Relaxed point defects in Cd3Mg2Se5 (Cmc21)

Each is one defect in a periodic cell, named by the atoms that it adds and removes. Nearby atoms may have rearranged, and its site needn't be the most stable one. Unless it was free, the lattice is the bulk crystal's, which may come from another functional.

One Cd vacancy (Cd35Mg24Se60, charge -2), loosely relaxed in r2SCAN+rVV10:
119
Lattice="0 0 -13.905 10.6749 11.0845 0 10.6749 -11.0845 0" pbc="T T T"
Mg 8.57 -4.909 -13.897
Cd 10.661 -1.252 -13.901
Mg 12.766 2.477 -13.896
Cd 10.633 6.149 -13.902
Se 4.181 2.406 -11.521
Se 8.554 -4.861 -11.328
Se 12.825 -4.873 -11.343
Se 6.488 -1.252 -11.257
Se 14.874 -1.265 -11.252
Se 2.122 -1.157 -11.349
Se 19.207 -1.171 -11.338
Se 8.526 2.516 -11.341
Se 12.799 2.53 -11.329
Se 6.442 6.103 -11.268
Se 10.68 -8.677 -11.248
Se 10.683 -1.276 -11.229
Se 17.148 2.43 -11.248
Se 10.664 6.116 -11.232
Se 14.87 6.133 -11.246
Cd 14.927 -6.323 -10.489
Cd 4.269 -2.409 -10.453
Mg 2.203 1.28 -10.48
Cd 6.279 1.308 -10.479
Cd 10.704 -6.164 -10.441
Cd 6.417 -6.132 -10.434
Mg 8.554 -2.461 -10.422
Mg 12.788 -2.504 -10.428
Cd 17.085 -2.494 -10.442
Cd 14.931 1.244 -10.428
Mg 19.258 1.224 -10.43
Cd 10.641 1.253 -10.42
Mg 8.534 4.909 -10.447
Mg 12.777 4.926 -10.423
Cd 10.688 8.647 -10.432
Se 8.536 -2.528 -7.851
Se 12.799 -2.538 -7.857
Se 2.14 1.166 -7.895
Se 19.225 1.165 -7.86
Se 8.537 4.859 -7.87
Se 12.8 4.862 -7.855
Se 6.469 -6.126 -7.771
Se 10.671 -6.122 -7.767
Se 14.868 -6.138 -7.816
Se 4.205 -2.423 -7.784
Se 17.15 -2.44 -7.777
Se 6.471 1.271 -7.807
Se 10.67 1.273 -7.75
Se 14.873 1.261 -7.768
Se 10.679 8.666 -7.761
Cd 10.706 -8.647 -6.934
Mg 8.57 -4.918 -6.936
Mg 12.798 -4.942 -6.94
Cd 10.671 -1.251 -6.927
Cd 14.935 -1.264 -6.946
Mg 2.117 -1.201 -6.942
Cd 6.411 -1.213 -6.926
Mg 19.238 -1.227 -6.941
Cd 4.261 2.446 -6.924
Cd 17.097 2.443 -6.944
Mg 8.54 2.468 -6.933
Mg 12.778 2.472 -6.934
Cd 6.384 6.117 -6.94
Cd 10.656 6.146 -6.934
Cd 14.929 6.158 -6.942
Se 8.554 -4.854 -4.375
Se 12.82 -4.867 -4.385
Se 19.219 -1.162 -4.38
Se 2.133 -1.139 -4.384
Se 8.515 2.53 -4.377
Se 12.798 2.536 -4.373
Se 10.69 -8.664 -4.28
Se 10.676 -1.264 -4.268
Se 14.876 -1.262 -4.291
Se 6.474 -1.219 -4.28
Se 4.205 2.44 -4.302
Se 17.152 2.437 -4.29
Se 6.439 6.114 -4.292
Se 10.665 6.128 -4.275
Se 14.874 6.146 -4.288
Cd 6.419 -6.125 -3.465
Mg 8.547 -2.455 -3.451
Mg 12.783 -2.491 -3.456
Cd 17.095 -2.466 -3.455
Mg 19.259 1.229 -3.454
Cd 14.932 1.252 -3.463
Mg 8.542 4.919 -3.451
Mg 12.779 4.933 -3.46
Cd 10.698 -6.147 -3.434
Cd 4.263 -2.408 -3.443
Mg 2.14 1.244 -3.354
Cd 10.64 1.266 -3.445
Cd 10.695 8.658 -3.446
Cd 14.915 -6.164 -3.298
Cd 6.385 1.284 -3.282
Se 12.794 -2.551 -0.896
Se 8.513 -2.517 -0.894
Se 2.308 1.242 -0.862
Se 19.227 1.171 -0.899
Se 8.516 4.866 -0.895
Se 12.798 4.869 -0.899
Se 6.461 -6.123 -0.812
Se 10.665 -6.125 -0.787
Se 17.152 -2.46 -0.808
Se 4.22 -2.4 -0.803
Se 10.653 1.283 -0.79
Se 14.863 1.26 -0.811
Se 10.693 8.674 -0.795
Se 14.839 -6.377 -0.727
Se 6.261 1.417 -0.711
Cd 10.81 -8.704 -0.038
Mg 12.867 -4.996 -0.023
Cd 14.933 -1.275 -0.01
Mg 19.239 -1.227 -0.002
Mg 2.126 -1.105 -0.035
Cd 6.424 -1.062 -0.032
Mg 8.45 2.431 -0.024
Cd 17.099 2.439 -0.005
Cd 6.25 6.054 -0.046
Cd 14.926 6.184 -0.002
